Relaxed point defects in PdCs8I6 (I4/mmm)

Each is one defect in a periodic cell, named by the atoms that it adds and removes. Nearby atoms may have rearranged, and its site needn't be the most stable one. Unless it was free, the lattice is the bulk crystal's, which may come from another functional.

One I vacancy (Cs32I23Pd4, net moment 1 μB), relaxed in r2SCAN+rVV10:
59
Lattice="-12.7106 0 0 0 -12.7106 0 0 0 18.1556" pbc="T T T"
Cs -6.355 -9.678 0.017
Cs -6.355 -3.033 0.017
I -9.499 -9.29 2.286
I -3.212 -9.29 2.286
I -9.499 -3.42 2.286
I -3.212 -3.42 2.286
I -6.355 0 2.276
Pd 0 0 2.49
Cs -9.592 0 4.242
Cs -3.118 0 4.242
Cs 0 -9.711 4.288
Cs 0 -2.999 4.288
Cs -6.355 -9.478 4.75
Cs -6.355 -3.233 4.75
Cs -9.229 -6.355 4.899
Cs -3.482 -6.355 4.899
I 0 -6.355 6.481
I -9.714 -9.734 6.8
I -2.997 -9.734 6.8
Pd -6.355 -6.355 6.774
I -9.714 -2.977 6.8
I -2.997 -2.977 6.8
I -6.355 0 6.754
Cs 0 -9.138 9.029
Cs 0 -3.573 9.029
Cs -6.355 -9.251 9.097
Cs -6.355 -3.46 9.097
Cs -9.244 0 9.09
Cs -3.466 0 9.09
Cs -9.168 -6.355 9.16
Cs -3.542 -6.355 9.16
I -9.75 -9.715 11.346
I -2.96 -9.715 11.346
I -9.75 -2.996 11.346
I -2.96 -2.996 11.346
Pd -6.355 -6.355 11.428
I -6.355 0 11.397
I 0 -6.355 11.458
Cs -6.355 -9.456 13.386
Cs -9.404 -6.355 13.41
Cs -3.307 -6.355 13.41
Cs -6.355 -3.255 13.386
Cs 0 -9.535 13.921
Cs 0 -3.175 13.921
Cs -9.604 0 13.884
Cs -3.107 0 13.884
Pd 0 0 15.761
I -9.385 -9.418 15.871
I -3.325 -9.418 15.871
I -9.385 -3.293 15.871
I -3.325 -3.293 15.871
I -6.355 0 15.9
I 0 -6.355 16.151
Cs 0 -10.006 18.044
Cs 0 -2.705 18.044
Cs -9.479 -6.355 18.068
Cs -3.232 -6.355 18.068
Cs -9.752 0 18.143
Cs -2.958 0 18.143
